Relaxed structures from a DFT study of Sc on Ga's site at the intrinsic stacking fault on (111) in GaAs (F-43m)

They can include metastable forms, forms that only their symmetry keeps from distorting, and reference structures, such as a clean host or a free molecule. Many lattices were held, and may come from another functional. Learned potentials proposed many of the starting structures, and made any amorphous part.

A periodic cell with the fault and a point defect at one site (96 As, 95 Ga and 1 Sc atoms), relaxed in r2SCAN:
192
Lattice="12.0318 -6.9465 0 0 13.8931 0 0 0 26.2312" pbc="T T T"
As 6.015 -3.471 2.44
As 10.027 -3.472 2.439
As 4.012 0.001 2.439
As 8.022 0.002 2.442
As 2.006 3.475 2.439
As 6.018 3.476 2.44
As 10.027 3.474 2.44
As 0 6.946 2.44
As 4.011 6.947 2.442
As 8.022 6.948 2.439
As 2.006 10.42 2.44
As 0.001 0.001 2.583
Ga 8.021 -4.629 3.258
Ga 2.025 -1.167 3.301
Ga 6.016 -1.156 3.26
Ga 10.027 -1.158 3.26
Ga 0.001 2.338 3.301
Ga 4.013 2.318 3.258
Ga 8.023 2.317 3.26
Ga 2.006 5.789 3.26
Ga 6.018 5.791 3.26
Ga 10.009 5.78 3.301
Ga 0.001 9.262 3.258
Ga 4.011 9.263 3.26
As 8.021 -4.629 5.714
As 2.021 -1.165 5.747
As 6.018 -1.157 5.717
As 10.027 -1.154 5.717
As 0 2.336 5.746
As 4.011 2.318 5.714
As 8.019 2.317 5.717
As 2.005 5.793 5.717
As 6.014 5.789 5.717
As 10.011 5.782 5.747
As 0 9.264 5.714
As 4.013 9.263 5.717
Ga 10.024 -5.785 6.538
Ga 8.023 -2.313 6.533
Ga 2.008 1.161 6.538
Ga 6.015 1.159 6.534
Ga 10.026 1.161 6.534
Ga 4.009 4.633 6.534
Ga 2.006 8.108 6.533
Ga 6.017 8.105 6.533
Ga 0 11.577 6.538
Ga 4.024 -2.321 6.551
Ga 0 4.648 6.551
Ga 8.008 4.626 6.552
As 10.025 -5.786 8.991
As 4.016 -2.317 9
As 8.021 -2.313 8.988
As 2.006 1.161 8.991
As 6.015 1.16 8.988
As 10.026 1.16 8.988
As 0 4.64 9
As 4.009 4.633 8.988
As 8.015 4.63 9.001
As 2.005 8.107 8.988
As 6.016 8.106 8.988
As -0.001 11.578 8.991
Ga 6.021 -3.474 9.817
Ga 10.026 -3.47 9.813
Ga 0 0.002 9.811
Ga 4.012 0.002 9.813
Ga 8.021 0.002 9.81
Ga 2.006 3.477 9.813
Ga 6.011 3.473 9.818
Ga 10.026 3.475 9.813
Ga 4.01 6.949 9.81
Ga 8.02 6.949 9.812
Ga 0 6.954 9.818
Ga 2.006 10.421 9.813
As 6.017 -3.473 12.281
As 10.025 -3.472 12.278
As -0.001 0.001 12.277
As 4.01 0.002 12.278
As 8.02 0.001 12.277
As 2.005 3.474 12.278
As 6.013 3.473 12.282
As 10.026 3.474 12.278
As 4.01 6.948 12.277
As 8.02 6.948 12.278
As -0.001 6.95 12.282
As 2.004 10.42 12.278
Ga 10.026 -5.788 13.103
Ga 4.009 -2.315 13.099
Ga 8.021 -2.314 13.104
Ga 12.03 -2.315 13.099
Ga 2.003 1.158 13.103
Ga 6.015 1.157 13.105
Ga 10.024 1.159 13.105
Ga 4.008 4.633 13.105
Ga 8.02 4.632 13.099
Ga 12.03 4.632 13.103
Ga 2.005 8.106 13.104
Ga 6.014 8.104 13.104
As 10.026 -5.789 15.568
As 4.008 -2.314 15.563
As 8.021 -2.315 15.569
As 2.004 1.157 15.569
As 6.016 1.158 15.57
As 10.025 1.157 15.57
As -0.001 4.629 15.564
As 4.01 4.632 15.57
As 8.023 4.632 15.564
As 2.005 8.104 15.569
As 6.015 8.104 15.569
As -0.001 11.578 15.569
Ga 6.012 -3.471 16.382
Ga 10.027 -3.473 16.386
Ga 0 0 16.39
Ga 4.01 0 16.386
Ga 8.021 0 16.39
Ga 2.004 3.473 16.386
Ga 6.019 3.476 16.382
Ga 10.026 3.474 16.386
Ga 0 6.943 16.383
Ga 4.01 6.947 16.389
Ga 8.021 6.946 16.386
Ga 2.005 10.421 16.386
As 6.006 -3.469 18.833
As 10.025 -3.475 18.839
As 0 -0.001 18.844
As 4.01 0 18.839
As 8.02 0 18.844
As 2.005 3.472 18.839
As 6.024 3.478 18.833
As 10.027 3.472 18.839
As -0.001 6.935 18.833
As 4.01 6.946 18.844
As 8.021 6.946 18.839
As 2.004 10.419 18.839
Ga 8.011 -4.626 19.64
Ga 4.021 2.321 19.641
Ga 0 9.25 19.641
Ga 2.006 -1.159 19.661
Ga 6.014 -1.156 19.659
Ga 10.025 -1.161 19.659
Ga -0.001 2.315 19.66
Ga 8.023 2.316 19.66
Ga 2.006 5.786 19.659
Ga 6.017 5.791 19.659
Ga 10.025 5.788 19.66
Ga 4.008 9.262 19.659
As 8.001 -4.62 22.089
As 2.005 -1.159 22.116
As 6.013 -1.156 22.116
As 10.026 -1.162 22.116
As 0.001 2.314 22.116
As 4.031 2.327 22.089
As 8.024 2.316 22.116
As 2.005 5.784 22.116
As 6.018 5.79 22.116
As 10.027 5.787 22.116
As 0 9.238 22.089
As 4.007 9.262 22.116
Ga 9.999 -5.774 22.901
Ga 4.01 -2.316 22.938
Ga 8.018 -2.313 22.933
Ga 2.034 1.173 22.902
Ga 6.02 1.159 22.933
Ga 10.026 1.153 22.933
Ga 0 4.629 22.937
Ga 4.014 4.633 22.933
Ga 8.022 4.631 22.937
Ga 2.006 8.099 22.933
Ga 6.012 8.105 22.933
Ga 0.001 11.545 22.903
As 9.919 -5.727 25.345
As 2.115 1.22 25.345
As 0.001 11.452 25.345
As 4.008 -2.314 25.395
As 8.002 -2.298 25.391
As 10.022 1.132 25.391
As 6.042 1.167 25.391
As 0 4.627 25.395
As 4.031 4.649 25.391
As 8.025 4.633 25.395
As 2.012 8.077 25.391
As 5.992 8.113 25.391
Ga 6.012 -3.47 26.215
Ga 10.001 -3.443 26.209
Sc 0.001 0 26.219
Ga 4.051 0.007 26.209
Ga 8.022 0 26.217
Ga 10.014 3.436 26.209
Ga 2.032 3.504 26.209
Ga 6.022 3.477 26.215
Ga 0.001 6.94 26.215
Ga 4.012 6.947 26.217
Ga 7.983 6.954 26.209
Ga 2.02 10.381 26.209
